Relaxed structures: LiSr2AgO4

In LiSr2AgO4, every Ag atom was replaced by Cu or Au. Each began in the structure of LiSr2AgO4, and the atoms and the lattice relaxed within its symmetry.

LiSr2AgO4 (P4/mmm), relaxed in optB86b-vdW (VASP):
{"group": "P4/mmm", "cell": {"a": 5.722, "c": 3.391}, "sites": [["Ag", "1c", 0.5, 0.5, 0], ["Li", "1a", 0, 0, 0], ["O", "4j", 0.2505, 0.2505, 0], ["Sr", "2e", 0, 0.5, 0.5]]}

LiSr2AgO4 (P4/mmm), relaxed in r2SCAN+D4 (our DFT code):
{"group": "P4/mmm", "cell": {"a": 5.697, "c": 3.382}, "sites": [["Ag", "1c", 0.5, 0.5, 0], ["Li", "1a", 0, 0, 0], ["O", "4j", 0.2511, 0.2511, 0], ["Sr", "2e", 0, 0.5, 0.5]]}

LiSr2AgO4 (P4/mmm), relaxed in HSE03+SOC (our DFT code):
{"group": "P4/mmm", "cell": {"a": 5.703, "c": 3.402}, "sites": [["Ag", "1c", 0.5, 0.5, 0], ["Li", "1a", 0, 0, 0], ["O", "4j", 0.2529, 0.2529, 0], ["Sr", "2e", 0, 0.5, 0.5]]}

LiSr2CuO4 (P4/mmm), relaxed in optB86b-vdW (VASP):
{"group": "P4/mmm", "cell": {"a": 5.553, "c": 3.421}, "sites": [["Cu", "1c", 0.5, 0.5, 0], ["Li", "1a", 0, 0, 0], ["O", "4j", 0.2605, 0.2605, 0], ["Sr", "2e", 0, 0.5, 0.5]]}

LiSr2CuO4 (P4/mmm), relaxed in r2SCAN+D4 (our DFT code):
{"group": "P4/mmm", "cell": {"a": 5.52, "c": 3.412}, "sites": [["Cu", "1c", 0.5, 0.5, 0], ["Li", "1a", 0, 0, 0], ["O", "4j", 0.262, 0.262, 0], ["Sr", "2e", 0, 0.5, 0.5]]}

LiSr2CuO4 (P4/mmm), relaxed in HSE03+SOC (our DFT code):
{"group": "P4/mmm", "cell": {"a": 5.533, "c": 3.42}, "sites": [["Cu", "1c", 0.5, 0.5, 0], ["Li", "1a", 0, 0, 0], ["O", "4j", 0.2635, 0.2635, 0], ["Sr", "2e", 0, 0.5, 0.5]]}

LiSr2AuO4 (P4/mmm), relaxed in optB86b-vdW (VASP):
{"group": "P4/mmm", "cell": {"a": 5.725, "c": 3.406}, "sites": [["Au", "1c", 0.5, 0.5, 0], ["Li", "1a", 0, 0, 0], ["O", "4j", 0.2495, 0.2495, 0], ["Sr", "2e", 0, 0.5, 0.5]]}

LiSr2AuO4 (P4/mmm), relaxed in r2SCAN+D4 (our DFT code):
{"group": "P4/mmm", "cell": {"a": 5.696, "c": 3.4}, "sites": [["Au", "1c", 0.5, 0.5, 0], ["Li", "1a", 0, 0, 0], ["O", "4j", 0.2502, 0.2502, 0], ["Sr", "2e", 0, 0.5, 0.5]]}

LiSr2AuO4 (P4/mmm), relaxed in HSE03+SOC (our DFT code):
{"group": "P4/mmm", "cell": {"a": 5.7, "c": 3.421}, "sites": [["Au", "1c", 0.5, 0.5, 0], ["Li", "1a", 0, 0, 0], ["O", "4j", 0.2521, 0.2521, 0], ["Sr", "2e", 0, 0.5, 0.5]]}

LiSr2CuO4 (P4/mmm), held on the lattice of LiSr2AgO4, relaxed in optB86b-vdW (VASP):
{"group": "P4/mmm", "cell": {"a": 5.722, "c": 3.391}, "sites": [["Cu", "1c", 0.5, 0.5, 0], ["Li", "1a", 0, 0, 0], ["O", "4j", 0.2639, 0.2639, 0], ["Sr", "2e", 0, 0.5, 0.5]]}

LiSr2CuO4 (P4/mmm), held on the lattice of LiSr2AgO4, relaxed in r2SCAN+D4 (our DFT code):
{"group": "P4/mmm", "cell": {"a": 5.697, "c": 3.382}, "sites": [["Cu", "1c", 0.5, 0.5, 0], ["Li", "1a", 0, 0, 0], ["O", "4j", 0.2659, 0.2659, 0], ["Sr", "2e", 0, 0.5, 0.5]]}

LiSr2CuO4 (P4/mmm), held on the lattice of LiSr2AgO4, relaxed in HSE03+SOC (our DFT code):
{"group": "P4/mmm", "cell": {"a": 5.703, "c": 3.402}, "sites": [["Cu", "1c", 0.5, 0.5, 0], ["Li", "1a", 0, 0, 0], ["O", "4j", 0.2672, 0.2672, 0], ["Sr", "2e", 0, 0.5, 0.5]]}
